Relaxed structures: bilayer SbAsO3

The layers stand free in vacuum.

One layer alone (2 As, 6 O and 2 Sb atoms), relaxed in r2SCAN+rVV10:
10
Lattice="4.5376 0.0265 0 -0.4418 5.3583 0 0 0 25.92" pbc="T T F"
As -0.214 4.088 14.15
O 2.613 3.652 14.242
O 0.273 2.467 14.743
Sb 2.168 1.81 14.873
O -0.092 5.033 15.662
O 2.397 2.368 16.758
Sb -0.322 4.476 17.548
O 2.321 5.16 17.676
O 0.565 0.96 18.178
As 2.275 1.423 18.27
